Relaxed structures: Im-3m Na(100) on Pm-3m PrMg(100)

9 cells of Na(100) on 10 of PrMg(100), with [010] along [013]; the film is strained by −1.5% and −1.5% in the plane and +2.6% along its normal. The learned potential PET-MAD placed the film on the substrate, for up to three pairs of terminations. DFT then relaxed up to 6 Å on each side of the interface, with the rest of the substrate held and the rest of the film rigid, and the same atoms of each slab alone.

The interface (Mg30Na54Pr30), relaxed in r2SCAN+rVV10:
114
Lattice="3.9095 11.7283 0 -11.7283 3.9095 0 0 0 35.84" pbc="T T F"
Pr -7.823 3.908 6.581
Pr -3.913 3.908 6.581
Pr -0.004 3.908 6.581
Pr -7.823 7.817 6.581
Pr -3.913 7.817 6.581
Pr -0.004 7.817 6.581
Pr -7.823 11.727 6.581
Pr -3.913 11.727 6.581
Pr -0.004 11.727 6.581
Pr 3.906 11.727 6.581
Mg -5.865 1.954 8.462
Mg -1.956 1.954 8.462
Mg -9.775 5.864 8.462
Mg -5.865 5.864 8.462
Mg -1.956 5.864 8.462
Mg 1.954 5.864 8.462
Mg -5.865 9.773 8.462
Mg -1.956 9.773 8.462
Mg 1.954 9.773 8.462
Mg -5.865 13.683 8.462
Pr -0.004 0.001 10.466
Pr -7.823 3.911 10.466
Pr -3.913 3.911 10.466
Pr -0.004 3.911 10.466
Pr -7.823 7.82 10.466
Pr -3.913 7.82 10.466
Pr -0.004 7.82 10.466
Pr -7.823 11.729 10.466
Pr -3.913 11.729 10.466
Pr -0.004 11.729 10.466
Mg -1.955 1.975 12.425
Mg -1.966 5.848 12.405
Mg -9.778 5.877 12.414
Mg -5.87 5.869 12.396
Mg 1.93 5.87 12.389
Mg -5.859 9.753 12.372
Mg -1.954 9.772 12.403
Mg 1.955 9.772 12.403
Mg -5.871 13.693 12.395
Mg -1.949 13.665 12.413
Pr -11.706 3.921 14.339
Pr -7.823 3.902 14.317
Pr 0.007 3.943 14.35
Pr -3.917 7.797 14.337
Pr -0.024 7.822 14.338
Pr -7.809 7.854 14.297
Pr -7.824 11.713 14.274
Pr -3.938 11.693 14.268
Pr 0.033 11.711 14.337
Pr -3.952 3.906 14.355
Mg -1.901 2.023 16.343
Mg -9.71 5.961 16.299
Mg 2.068 9.72 16.337
Mg -2.024 9.826 16.332
Mg -2.026 13.531 16.303
Mg -5.847 13.597 16.296
Mg -1.983 5.757 16.437
Mg -5.98 5.913 16.383
Mg 1.967 5.909 16.367
Mg -5.899 9.812 16.355
Na -7.848 3.815 18.235
Na -0.079 7.854 18.204
Na 0.156 11.607 18.218
Na -4.136 3.697 18.27
Na -11.498 4.052 18.264
Na -4.057 7.797 18.294
Na -7.993 7.977 18.444
Na -3.861 11.649 18.405
Na -7.726 11.867 18.427
Na 0.046 3.868 18.689
Na -2.684 5.487 20.577
Na -6.502 5.848 20.605
Na 2.477 10.524 20.727
Na 1.71 6.827 20.83
Na -1.972 9.174 20.758
Na -5.932 9.862 20.791
Na -1.395 12.985 20.794
Na -5.192 13.783 20.92
Na -10.158 5.154 22.114
Na -2.113 2.218 22.326
Na -8.555 8.383 22.767
Na -6.087 3.56 23.032
Na -4.574 7.421 22.98
Na -3.534 11.316 23.037
Na -7.502 12.373 22.979
Na -0.724 6.064 23.11
Na 0.333 9.967 23.107
Na 0.455 3.448 25.084
Na -3.454 4.751 25.084
Na -7.364 6.055 25.084
Na 1.758 7.358 25.084
Na -2.151 8.661 25.084
Na -6.061 9.964 25.084
Na 3.061 11.267 25.084
Na -0.848 12.57 25.084
Na -4.758 13.873 25.084
Na -2.15 2.144 27.204
Na -6.06 3.447 27.204
Na -9.969 4.751 27.204
Na -0.847 6.054 27.204
Na -4.757 7.357 27.204
Na -8.666 8.66 27.204
Na 0.456 9.963 27.204
Na -3.454 11.266 27.204
Na -7.363 12.569 27.204
Na 0.463 3.449 29.415
Na -3.447 4.752 29.415
Na -7.356 6.055 29.415
Na 1.766 7.358 29.415
Na -2.144 8.661 29.415
Na -6.053 9.964 29.415
Na 3.069 11.268 29.415
Na -0.841 12.571 29.415
Na -4.75 13.874 29.415

The strained slab of Im-3m Na(100) alone (Na54), relaxed in r2SCAN+rVV10:
54
Lattice="3.9095 11.7283 0 -11.7283 3.9095 0 0 0 24" pbc="T T F"
Na -2.15 2.131 6.601
Na -6.059 3.434 6.601
Na -9.969 4.737 6.601
Na -0.847 6.04 6.601
Na -4.756 7.343 6.601
Na -8.665 8.646 6.601
Na 0.457 9.95 6.601
Na -3.453 11.253 6.601
Na -7.362 12.556 6.601
Na 0.45 3.434 8.813
Na -3.459 4.737 8.813
Na -7.369 6.04 8.813
Na 1.753 7.343 8.813
Na -2.156 8.647 8.813
Na -6.066 9.95 8.813
Na 3.057 11.253 8.813
Na -0.853 12.556 8.813
Na -4.762 13.859 8.813
Na -2.158 2.13 10.935
Na -6.068 3.434 10.935
Na -9.977 4.737 10.935
Na -0.855 6.04 10.935
Na -4.765 7.343 10.935
Na -8.674 8.646 10.935
Na 0.448 9.949 10.935
Na -3.461 11.252 10.935
Na -7.371 12.556 10.935
Na 0.448 3.435 13.068
Na -3.461 4.738 13.068
Na -7.371 6.042 13.068
Na 1.751 7.345 13.068
Na -2.158 8.648 13.068
Na -6.068 9.951 13.068
Na 3.054 11.254 13.068
Na -0.855 12.557 13.068
Na -4.765 13.861 13.068
Na -2.157 2.131 15.188
Na -6.067 3.434 15.188
Na -9.976 4.738 15.188
Na -0.854 6.041 15.188
Na -4.764 7.344 15.188
Na -8.673 8.647 15.188
Na 0.449 9.95 15.188
Na -3.461 11.253 15.188
Na -7.37 12.556 15.188
Na 0.456 3.436 17.398
Na -3.454 4.739 17.398
Na -7.363 6.042 17.398
Na 1.759 7.345 17.398
Na -2.151 8.648 17.398
Na -6.06 9.951 17.398
Na 3.062 11.255 17.398
Na -0.848 12.558 17.398
Na -4.757 13.861 17.398

The interface (Mg30Na54Pr30), relaxed in r2SCAN+rVV10:
114
Lattice="3.9095 11.7283 0 -11.7283 3.9095 0 0 0 38.4" pbc="T T F"
Mg -1.953 1.947 7.483
Mg -9.771 5.856 7.483
Mg -5.862 5.856 7.483
Mg -1.953 5.856 7.483
Mg -9.771 9.766 7.483
Mg -5.862 9.766 7.483
Mg -1.953 9.766 7.483
Mg 1.957 9.766 7.483
Mg -5.862 13.675 7.483
Mg -1.953 13.675 7.483
Pr -7.819 3.906 9.517
Pr -3.909 3.906 9.517
Pr 0 3.906 9.517
Pr -7.819 7.815 9.517
Pr -3.909 7.815 9.517
Pr 0 7.815 9.517
Pr -7.819 11.725 9.517
Pr -3.909 11.725 9.517
Pr 0 11.725 9.517
Pr -7.819 15.634 9.517
Mg -1.954 1.95 11.536
Mg -9.773 5.86 11.536
Mg -5.864 5.86 11.536
Mg -1.954 5.86 11.536
Mg -9.773 9.769 11.536
Mg -5.864 9.769 11.536
Mg -1.954 9.769 11.536
Mg 1.955 9.769 11.536
Mg -5.864 13.679 11.536
Mg -1.954 13.678 11.536
Pr 0.002 0.011 13.476
Pr -7.817 3.913 13.464
Pr -3.917 3.907 13.466
Pr 0 3.906 13.472
Pr -7.809 7.814 13.465
Pr -3.909 7.807 13.466
Pr -0.003 7.8 13.476
Pr -7.803 11.722 13.476
Pr -3.908 11.724 13.475
Pr -0.016 11.728 13.477
Mg 1.953 9.77 15.337
Mg -5.885 1.967 15.393
Mg -1.985 1.966 15.384
Mg -1.965 5.84 15.393
Mg -9.76 5.881 15.388
Mg -5.864 5.859 15.389
Mg -1.967 9.739 15.389
Mg -9.744 9.756 15.383
Mg -5.843 9.757 15.391
Mg -5.849 13.711 15.384
Pr -0.043 0.022 17.251
Pr -3.951 3.887 17.3
Pr 0.003 3.904 17.266
Pr -7.841 3.953 17.297
Pr -7.776 7.835 17.294
Pr -3.891 7.771 17.296
Pr 0.046 7.79 17.256
Pr -3.91 11.727 17.265
Pr -0.024 11.684 17.255
Pr -7.794 11.769 17.251
Na -2.2 1.759 19.918
Na -1.78 9.524 19.903
Na -9.518 9.95 19.909
Na -6.052 13.932 19.911
Na -1.871 5.585 19.989
Na -5.863 5.871 20.032
Na -9.85 6.141 19.992
Na -5.585 9.854 19.987
Na -2.236 13.614 19.984
Na 1.949 9.764 20.616
Na -4.258 3.518 22.327
Na -8.213 4.275 22.337
Na -3.496 7.467 22.336
Na -7.451 8.228 22.338
Na -0.405 2.156 22.619
Na 0.416 5.717 22.614
Na -2.088 11.336 22.598
Na -5.666 12.148 22.615
Na -0.576 8.597 24.364
Na -8.563 11.153 24.357
Na 0.774 12.338 24.371
Na -7.223 14.891 24.353
Na -5.852 5.875 24.588
Na -2.035 4.658 24.695
Na -9.675 7.105 24.696
Na -4.619 9.701 24.692
Na -3.159 13.78 24.693
Na -0.638 1.97 26.725
Na -4.548 3.273 26.725
Na -8.457 4.576 26.725
Na 0.665 5.879 26.725
Na -3.244 7.182 26.725
Na -7.154 8.485 26.725
Na 1.968 9.788 26.725
Na -1.941 11.092 26.725
Na -5.851 12.395 26.725
Na -1.94 4.575 28.845
Na -5.85 5.878 28.845
Na -9.759 7.181 28.845
Na -0.637 8.484 28.845
Na -4.547 9.788 28.845
Na -8.456 11.091 28.845
Na 0.666 12.394 28.845
Na -3.244 13.697 28.845
Na -7.153 15 28.845
Na -0.63 1.97 31.055
Na -4.54 3.273 31.055
Na -8.449 4.576 31.055
Na 0.673 5.879 31.055
Na -3.237 7.183 31.055
Na -7.146 8.486 31.055
Na 1.976 9.789 31.055
Na -1.934 11.092 31.055
Na -5.843 12.395 31.055
